Relaxed crystal structures

NaLiTe (Pnma), relaxed in PBE0:
{"group": "Pnma", "cell": {"a": 7.683, "b": 4.576, "c": 8.312}, "sites": [["Na", "4c", 0.0156, 0.25, 0.1841], ["Li", "4c", 0.142, 0.25, 0.5707], ["Te", "4c", 0.2754, 0.25, 0.8911]]}
